Relaxed structures: Pnma Ni2Si(001) on Fm-3m Pt(111)

3 cells of Ni2Si(001) on 8 of Pt(111), with [100] along [1-21]; the film is strained by +0.3% and −1.9% in the plane and +0.7% along its normal. The learned potential PET-MAD placed the film on the substrate, for up to three pairs of terminations. DFT then relaxed up to 6 Å on each side of the interface, with the rest of the substrate held and the rest of the film rigid, and the same atoms of each slab alone.

The interface (48 Ni, 48 Pt and 24 Si atoms), relaxed in r2SCAN+rVV10:
120
Lattice="0 4.8199 0 -11.131 0 0 0 0 40.32" pbc="T T F"
Pt -9.738 0.808 7.052
Pt -6.955 0.808 7.052
Pt -4.172 0.808 7.052
Pt -1.39 0.808 7.052
Pt -11.129 3.218 7.052
Pt -8.346 3.218 7.052
Pt -5.564 3.218 7.052
Pt -2.781 3.218 7.052
Pt -8.347 1.607 9.343
Pt -5.565 1.607 9.343
Pt -2.782 1.607 9.343
Pt 0.001 1.607 9.343
Pt -9.739 4.017 9.343
Pt -6.956 4.017 9.343
Pt -4.173 4.017 9.343
Pt -1.391 4.017 9.343
Pt -8.348 0 11.595
Pt -5.566 0 11.595
Pt -2.783 0 11.595
Pt 0 0 11.595
Pt -9.74 2.41 11.595
Pt -6.957 2.41 11.595
Pt -4.174 2.41 11.595
Pt -1.391 2.41 11.595
Pt -4.178 0.816 13.84
Pt -1.385 0.816 13.84
Pt -11.119 3.204 13.839
Pt -8.347 3.188 13.849
Pt -5.574 3.204 13.839
Pt -2.781 3.237 13.835
Pt -9.733 0.789 13.858
Pt -6.961 0.789 13.858
Pt -11.105 1.611 16.125
Pt -5.585 1.611 16.126
Pt -2.779 1.587 16.099
Pt -9.737 3.985 16.11
Pt -6.952 3.985 16.11
Pt -4.148 4.036 16.098
Pt -1.411 4.036 16.098
Pt -8.345 1.611 16.178
Pt -4.087 2.438 18.315
Pt -1.468 2.437 18.315
Pt -8.344 4.744 18.341
Pt -5.556 4.756 18.34
Pt 0 4.756 18.339
Pt -9.803 2.357 18.678
Pt -6.883 2.358 18.678
Pt -2.777 0.014 19.302
Si -8.342 1.245 20.238
Si -4.808 1.209 20.166
Si -0.744 1.209 20.166
Ni -4.725 3.598 20.55
Ni -0.828 3.598 20.55
Ni -8.342 3.643 20.621
Ni -2.776 1.946 21.217
Ni -10.169 2.018 21.401
Ni -6.514 2.018 21.401
Si -2.776 4.188 21.7
Si -10.187 4.272 21.813
Si -6.497 4.272 21.813
Ni -8.342 0.635 22.445
Ni -4.619 0.625 22.402
Ni -0.933 0.625 22.402
Ni -4.625 3.041 23.014
Ni -0.927 3.041 23.014
Ni -8.341 3.044 23.064
Si -2.776 1.821 23.577
Si -10.205 1.824 23.684
Si -6.478 1.824 23.684
Ni -2.776 4.398 24.035
Ni -10.203 4.394 24.094
Ni -6.479 4.394 24.094
Ni -8.341 1.232 24.906
Ni -4.608 1.235 24.882
Ni -0.943 1.235 24.882
Si -8.341 3.799 25.307
Si -4.62 3.794 25.288
Si -0.932 3.794 25.288
Ni -10.196 2.585 25.946
Ni -6.486 2.585 25.946
Ni -2.776 2.585 25.946
Ni -10.196 0.175 26.543
Ni -6.486 0.175 26.543
Ni -2.776 0.175 26.543
Si -8.341 1.376 27.197
Si -4.631 1.376 27.197
Si -0.92 1.376 27.197
Ni -8.341 3.636 27.593
Ni -4.631 3.636 27.593
Ni -0.92 3.636 27.593
Ni -10.196 2.013 28.411
Ni -6.486 2.013 28.411
Ni -2.776 2.013 28.411
Si -10.196 4.293 28.785
Si -6.485 4.293 28.785
Si -2.775 4.293 28.785
Ni -8.342 0.678 29.477
Ni -4.632 0.678 29.477
Ni -0.922 0.678 29.477
Ni -8.34 3.083 30.047
Ni -4.63 3.083 30.047
Ni -0.919 3.083 30.047
Si -10.195 1.885 30.711
Si -6.485 1.885 30.711
Si -2.774 1.885 30.711
Ni -10.196 4.447 31.03
Ni -6.486 4.447 31.03
Ni -2.776 4.447 31.03
Ni -8.341 1.286 31.957
Ni -4.63 1.286 31.957
Ni -0.92 1.286 31.957
Si -8.341 3.873 32.508
Si -4.631 3.873 32.508
Si -0.92 3.873 32.508
Ni -10.197 2.635 32.851
Ni -6.487 2.635 32.851
Ni -2.776 2.635 32.851
Ni -10.195 0.264 33.291
Ni -6.485 0.264 33.291
Ni -2.775 0.264 33.291

The strained slab of Pnma Ni2Si(001) alone (48 Ni and 24 Si atoms), relaxed in r2SCAN+rVV10:
72
Lattice="0 4.8199 0 -11.131 0 0 0 0 26.88" pbc="T T F"
Si -8.339 1.242 6.891
Si -4.629 1.242 6.891
Si -0.918 1.242 6.891
Ni -8.339 3.642 7.226
Ni -4.629 3.642 7.226
Ni -0.918 3.642 7.226
Ni -10.194 2.036 7.989
Ni -6.484 2.036 7.989
Ni -2.774 2.036 7.989
Si -10.194 4.318 8.323
Si -6.484 4.318 8.323
Si -2.774 4.317 8.323
Ni -8.339 0.623 9.098
Ni -4.629 0.623 9.098
Ni -0.918 0.623 9.098
Ni -8.339 3.018 9.657
Ni -4.629 3.018 9.657
Ni -0.918 3.018 9.657
Si -10.194 1.809 10.301
Si -6.484 1.809 10.301
Si -2.774 1.809 10.301
Ni -10.194 4.359 10.675
Ni -6.484 4.359 10.675
Ni -2.774 4.359 10.675
Ni -8.339 1.203 11.538
Ni -4.629 1.203 11.538
Ni -0.918 1.203 11.538
Si -8.339 3.768 11.918
Si -4.629 3.768 11.918
Si -0.918 3.768 11.918
Ni -10.194 2.559 12.578
Ni -6.484 2.559 12.578
Ni -2.774 2.559 12.578
Ni -10.194 0.149 13.175
Ni -6.484 0.149 13.175
Ni -2.774 0.149 13.175
Si -8.339 1.351 13.829
Si -4.629 1.351 13.829
Si -0.918 1.351 13.829
Ni -8.339 3.61 14.226
Ni -4.629 3.61 14.226
Ni -0.918 3.61 14.226
Ni -10.194 1.987 15.043
Ni -6.484 1.987 15.043
Ni -2.774 1.987 15.043
Si -10.194 4.268 15.417
Si -6.483 4.268 15.417
Si -2.773 4.268 15.417
Ni -8.34 0.652 16.109
Ni -4.63 0.652 16.109
Ni -0.92 0.652 16.109
Ni -8.338 3.058 16.679
Ni -4.628 3.058 16.679
Ni -0.918 3.058 16.679
Si -10.193 1.86 17.343
Si -6.483 1.86 17.343
Si -2.772 1.86 17.343
Ni -10.194 4.422 17.662
Ni -6.484 4.422 17.662
Ni -2.774 4.422 17.662
Ni -8.339 1.261 18.589
Ni -4.629 1.261 18.589
Ni -0.918 1.261 18.589
Si -8.339 3.848 19.14
Si -4.629 3.848 19.14
Si -0.918 3.848 19.14
Ni -10.195 2.61 19.484
Ni -6.485 2.61 19.484
Ni -2.774 2.61 19.484
Ni -10.193 0.238 19.923
Ni -6.483 0.238 19.923
Ni -2.773 0.238 19.923

The interface (48 Ni, 48 Pt and 24 Si atoms), relaxed in r2SCAN+rVV10:
120
Lattice="0 4.8199 0 -11.131 0 0 0 0 40.32" pbc="T T F"
Pt -9.738 0.808 7.101
Pt -6.955 0.808 7.101
Pt -4.172 0.808 7.101
Pt -1.39 0.808 7.101
Pt -11.129 3.218 7.101
Pt -8.346 3.218 7.101
Pt -5.564 3.218 7.101
Pt -2.781 3.218 7.101
Pt -8.347 1.607 9.392
Pt -5.565 1.607 9.392
Pt -2.782 1.607 9.392
Pt 0.001 1.607 9.392
Pt -9.739 4.017 9.392
Pt -6.956 4.017 9.392
Pt -4.173 4.017 9.392
Pt -1.391 4.017 9.392
Pt -8.348 0 11.644
Pt -5.566 0 11.644
Pt -2.783 0 11.644
Pt 0 0 11.644
Pt -9.74 2.41 11.644
Pt -6.957 2.41 11.644
Pt -4.174 2.41 11.644
Pt -1.391 2.41 11.644
Pt -9.736 0.8 13.882
Pt -6.95 0.8 13.89
Pt -4.17 0.813 13.905
Pt -1.391 0.8 13.89
Pt -11.129 3.212 13.889
Pt -8.343 3.212 13.89
Pt -5.562 3.213 13.893
Pt -2.779 3.213 13.893
Pt -11.127 1.6 16.145
Pt -8.334 1.6 16.146
Pt -5.529 1.607 16.188
Pt -2.802 1.607 16.188
Pt -6.966 4.028 16.159
Pt -4.165 3.978 16.154
Pt -1.365 4.028 16.158
Pt -9.731 4.06 16.159
Pt -9.727 2.47 18.338
Pt -6.969 2.386 18.392
Pt -1.354 2.388 18.389
Pt -5.508 4.729 18.392
Pt -2.815 4.729 18.392
Pt -8.296 0.008 18.658
Pt -0.025 0.008 18.659
Pt -4.159 2.33 19.005
Ni -9.723 1.224 20.442
Ni -6.081 1.181 20.409
Ni -2.231 1.179 20.408
Si -6.068 3.469 20.385
Si -2.246 3.469 20.385
Si -9.722 3.583 20.406
Ni -4.156 4.597 21.185
Ni -7.873 4.627 21.306
Ni -0.44 4.625 21.306
Ni -4.155 2.211 21.74
Ni -7.867 2.249 21.776
Ni -0.445 2.248 21.778
Si -9.721 1.04 22.6
Si -6.007 1.033 22.574
Si -2.304 1.033 22.574
Ni -9.721 3.544 22.817
Ni -6.006 3.553 22.79
Ni -2.306 3.553 22.79
Ni -4.156 0.349 23.685
Ni -7.862 0.367 23.716
Ni -0.449 0.367 23.716
Si -4.155 2.908 24.031
Si -7.859 2.93 24.056
Si -0.452 2.931 24.056
Ni -6.007 1.75 24.768
Ni -2.304 1.749 24.767
Ni -9.721 1.761 24.78
Ni -6.008 4.148 25.322
Ni -2.303 4.148 25.322
Ni -9.721 4.155 25.334
Si -7.866 0.547 25.992
Si -4.156 0.547 25.992
Si -0.445 0.547 25.992
Ni -7.866 2.806 26.389
Ni -4.155 2.806 26.389
Ni -0.445 2.806 26.389
Ni -9.721 1.145 27.215
Ni -6.011 1.145 27.215
Ni -2.3 1.145 27.215
Si -9.721 3.404 27.612
Si -6.011 3.404 27.612
Si -2.3 3.404 27.612
Ni -7.866 4.606 28.265
Ni -4.156 4.606 28.265
Ni -0.445 4.606 28.265
Ni -7.865 2.189 28.813
Ni -4.155 2.189 28.813
Ni -0.445 2.189 28.813
Si -9.719 1.024 29.541
Si -6.009 1.024 29.541
Si -2.299 1.024 29.541
Ni -9.719 3.542 29.889
Ni -6.009 3.542 29.889
Ni -2.299 3.542 29.889
Ni -7.866 0.372 30.712
Ni -4.155 0.372 30.712
Ni -0.445 0.372 30.712
Si -7.864 2.859 31.061
Si -4.154 2.859 31.061
Si -0.444 2.859 31.061
Ni -9.721 1.685 31.936
Ni -6.011 1.685 31.936
Ni -2.3 1.685 31.936
Ni -9.721 4.126 32.291
Ni -6.011 4.126 32.291
Ni -2.301 4.126 32.291
Si -7.865 0.482 33.024
Si -4.155 0.482 33.024
Si -0.445 0.482 33.024
Ni -7.865 2.814 33.241
Ni -4.155 2.814 33.241
Ni -0.445 2.814 33.241

The strained slab of Pnma Ni2Si(001) alone (48 Ni and 24 Si atoms), relaxed in r2SCAN+rVV10:
72
Lattice="0 4.8199 0 -11.131 0 0 0 0 25.92" pbc="T T F"
Ni -9.72 1.193 6.493
Ni -6.011 1.193 6.493
Ni -2.301 1.194 6.493
Si -9.721 3.503 6.724
Si -6.011 3.503 6.724
Si -2.3 3.504 6.724
Ni -7.866 4.676 7.43
Ni -4.156 4.676 7.43
Ni -0.445 4.677 7.43
Ni -7.866 2.295 7.803
Ni -4.155 2.296 7.802
Ni -0.445 2.296 7.8
Si -9.721 1.055 8.669
Si -6.01 1.054 8.669
Si -2.3 1.054 8.669
Ni -9.721 3.559 9.047
Ni -6.01 3.559 9.047
Ni -2.3 3.558 9.047
Ni -7.866 0.383 9.85
Ni -4.155 0.382 9.851
Ni -0.445 0.382 9.851
Si -7.865 2.925 10.228
Si -4.155 2.925 10.228
Si -0.445 2.924 10.227
Ni -9.721 1.742 10.906
Ni -6.01 1.742 10.906
Ni -2.3 1.742 10.906
Ni -9.72 4.149 11.511
Ni -6.01 4.149 11.511
Ni -2.299 4.149 11.511
Si -7.865 0.536 12.152
Si -4.155 0.536 12.152
Si -0.444 0.536 12.152
Ni -7.865 2.795 12.549
Ni -4.154 2.795 12.549
Ni -0.444 2.795 12.549
Ni -9.72 1.134 13.375
Ni -6.01 1.134 13.375
Ni -2.299 1.134 13.375
Si -9.72 3.393 13.772
Si -6.01 3.393 13.772
Si -2.299 3.393 13.772
Ni -7.865 4.595 14.426
Ni -4.155 4.595 14.426
Ni -0.444 4.595 14.426
Ni -7.864 2.178 14.973
Ni -4.154 2.178 14.973
Ni -0.444 2.178 14.973
Si -9.718 1.013 15.701
Si -6.008 1.013 15.701
Si -2.298 1.013 15.701
Ni -9.718 3.53 16.049
Ni -6.008 3.53 16.049
Ni -2.298 3.53 16.049
Ni -7.865 0.361 16.872
Ni -4.154 0.361 16.872
Ni -0.444 0.361 16.872
Si -7.863 2.848 17.221
Si -4.153 2.848 17.221
Si -0.443 2.848 17.221
Ni -9.72 1.674 18.096
Ni -6.01 1.674 18.096
Ni -2.299 1.674 18.096
Ni -9.72 4.115 18.451
Ni -6.01 4.115 18.451
Ni -2.3 4.115 18.451
Si -7.864 0.47 19.184
Si -4.154 0.47 19.184
Si -0.444 0.47 19.184
Ni -7.864 2.803 19.401
Ni -4.154 2.803 19.401
Ni -0.444 2.803 19.401

The interface (48 Ni, 48 Pt and 24 Si atoms), relaxed in r2SCAN+rVV10:
120
Lattice="0 4.8199 0 -11.131 0 0 0 0 40.32" pbc="T T F"
Pt -9.738 0.808 6.969
Pt -6.955 0.808 6.969
Pt -4.172 0.808 6.969
Pt -1.39 0.808 6.969
Pt -11.129 3.218 6.969
Pt -8.346 3.218 6.969
Pt -5.564 3.218 6.969
Pt -2.781 3.218 6.969
Pt -8.347 1.607 9.261
Pt -5.565 1.607 9.261
Pt -2.782 1.607 9.261
Pt 0.001 1.607 9.261
Pt -9.739 4.017 9.261
Pt -6.956 4.017 9.261
Pt -4.173 4.017 9.261
Pt -1.391 4.017 9.261
Pt -8.348 0 11.512
Pt -5.566 0 11.512
Pt -2.783 0 11.512
Pt 0 0 11.512
Pt -9.74 2.41 11.512
Pt -6.957 2.41 11.512
Pt -4.174 2.41 11.512
Pt -1.391 2.41 11.512
Pt -4.176 0.806 13.744
Pt -1.387 0.806 13.743
Pt -2.782 3.213 13.748
Pt -9.739 0.804 13.764
Pt -6.953 0.803 13.765
Pt -11.12 3.217 13.766
Pt -8.346 3.231 13.774
Pt -5.574 3.217 13.767
Pt -8.343 1.581 15.986
Pt -5.54 1.593 16.023
Pt -2.778 1.612 16.005
Pt -0.019 1.594 16.023
Pt -4.175 4.018 16.011
Pt -1.384 4.017 16.009
Pt -9.73 4.034 16.076
Pt -6.958 4.033 16.082
Pt -9.712 2.297 18.224
Pt -6.973 2.293 18.23
Pt -2.775 0.033 18.267
Pt -4.194 2.393 18.34
Pt -1.363 2.397 18.351
Pt -5.525 4.8 18.422
Pt -0.03 4.805 18.408
Pt -8.344 4.738 18.616
Ni -2.797 3.41 20.237
Si -8.36 2.016 20.262
Ni -10.163 3.481 20.302
Ni -6.564 3.483 20.309
Si -4.699 2.174 20.608
Si -0.898 2.18 20.625
Ni -4.668 4.787 21.038
Ni -0.926 4.788 21.035
Ni -8.363 4.814 21.175
Ni -10.18 1.6 21.875
Ni -6.543 1.599 21.874
Ni -2.799 1.571 21.881
Si -2.796 4.2 22.342
Si -10.226 4.223 22.398
Si -6.5 4.225 22.402
Ni -4.648 2.92 22.94
Ni -0.946 2.921 22.944
Ni -8.362 2.929 22.967
Ni -8.363 0.523 23.594
Ni -4.651 0.515 23.552
Ni -0.943 0.515 23.551
Si -10.22 1.744 24.186
Si -6.504 1.744 24.185
Si -2.797 1.739 24.194
Ni -10.223 3.982 24.642
Ni -6.501 3.982 24.643
Ni -2.797 3.986 24.621
Ni -8.362 2.33 25.438
Ni -4.652 2.328 25.431
Ni -0.941 2.328 25.432
Si -8.362 4.597 25.841
Si -4.652 4.597 25.841
Si -0.942 4.597 25.841
Ni -10.217 0.979 26.494
Ni -6.507 0.979 26.494
Ni -2.797 0.979 26.494
Ni -10.217 3.389 27.091
Ni -6.507 3.389 27.091
Ni -2.797 3.389 27.091
Si -8.362 2.187 27.745
Si -4.652 2.187 27.745
Si -0.942 2.187 27.745
Ni -8.362 4.748 28.142
Ni -4.652 4.748 28.142
Ni -0.942 4.748 28.142
Ni -10.218 1.558 28.962
Ni -6.508 1.558 28.962
Ni -2.798 1.558 28.962
Si -10.218 4.103 29.367
Si -6.508 4.103 29.367
Si -2.797 4.103 29.367
Ni -8.363 2.908 30.016
Ni -4.653 2.908 30.016
Ni -0.943 2.908 30.016
Ni -8.365 0.492 30.558
Ni -4.655 0.492 30.558
Ni -0.945 0.492 30.558
Si -10.218 1.706 31.254
Si -6.508 1.706 31.254
Si -2.798 1.706 31.254
Ni -10.219 3.934 31.691
Ni -6.509 3.934 31.691
Ni -2.798 3.934 31.691
Ni -8.364 2.365 32.472
Ni -4.654 2.365 32.472
Ni -0.944 2.365 32.472
Si -8.364 4.662 32.865
Si -4.653 4.662 32.865
Si -0.943 4.662 32.865
Ni -10.219 0.994 33.372
Ni -6.508 0.994 33.372
Ni -2.798 0.994 33.372

The strained slab of Pnma Ni2Si(001) alone (48 Ni and 24 Si atoms), relaxed in r2SCAN+rVV10:
72
Lattice="0 4.8199 0 -11.131 0 0 0 0 26.88" pbc="T T F"
Ni -10.216 3.509 6.853
Ni -6.506 3.509 6.853
Ni -2.795 3.509 6.853
Si -8.361 2.325 7.316
Si -4.651 2.325 7.316
Si -0.94 2.325 7.316
Ni -8.361 0.053 7.753
Ni -4.651 0.053 7.753
Ni -0.94 0.053 7.753
Ni -10.216 1.616 8.522
Ni -6.506 1.616 8.522
Ni -2.796 1.616 8.522
Si -10.216 4.212 8.965
Si -6.506 4.212 8.965
Si -2.796 4.212 8.965
Ni -8.361 2.98 9.646
Ni -4.651 2.98 9.646
Ni -0.94 2.98 9.646
Ni -8.361 0.58 10.212
Ni -4.651 0.58 10.212
Ni -0.941 0.58 10.212
Si -10.217 1.802 10.844
Si -6.506 1.802 10.844
Si -2.796 1.802 10.844
Ni -10.217 4.053 11.261
Ni -6.506 4.053 11.261
Ni -2.796 4.053 11.261
Ni -8.361 2.394 12.093
Ni -4.651 2.394 12.093
Ni -0.941 2.394 12.093
Si -8.361 4.655 12.486
Si -4.651 4.655 12.486
Si -0.941 4.655 12.486
Ni -10.217 1.036 13.14
Ni -6.506 1.036 13.14
Ni -2.796 1.036 13.14
Ni -10.217 3.446 13.736
Ni -6.506 3.446 13.736
Ni -2.796 3.446 13.736
Si -8.361 2.245 14.39
Si -4.651 2.245 14.39
Si -0.941 2.245 14.39
Ni -8.361 4.806 14.787
Ni -4.651 4.806 14.787
Ni -0.941 4.806 14.787
Ni -10.218 1.615 15.607
Ni -6.507 1.615 15.607
Ni -2.797 1.615 15.607
Si -10.217 4.16 16.013
Si -6.507 4.16 16.013
Si -2.797 4.16 16.013
Ni -8.363 2.965 16.661
Ni -4.652 2.965 16.661
Ni -0.942 2.965 16.661
Ni -8.364 0.55 17.204
Ni -4.654 0.55 17.204
Ni -0.944 0.55 17.204
Si -10.218 1.763 17.899
Si -6.507 1.763 17.899
Si -2.797 1.763 17.899
Ni -10.218 3.991 18.336
Ni -6.508 3.991 18.336
Ni -2.798 3.991 18.336
Ni -8.364 2.422 19.117
Ni -4.653 2.422 19.117
Ni -0.943 2.422 19.117
Si -8.363 4.719 19.51
Si -4.652 4.719 19.51
Si -0.942 4.719 19.51
Ni -10.218 1.052 20.018
Ni -6.508 1.052 20.018
Ni -2.797 1.052 20.018
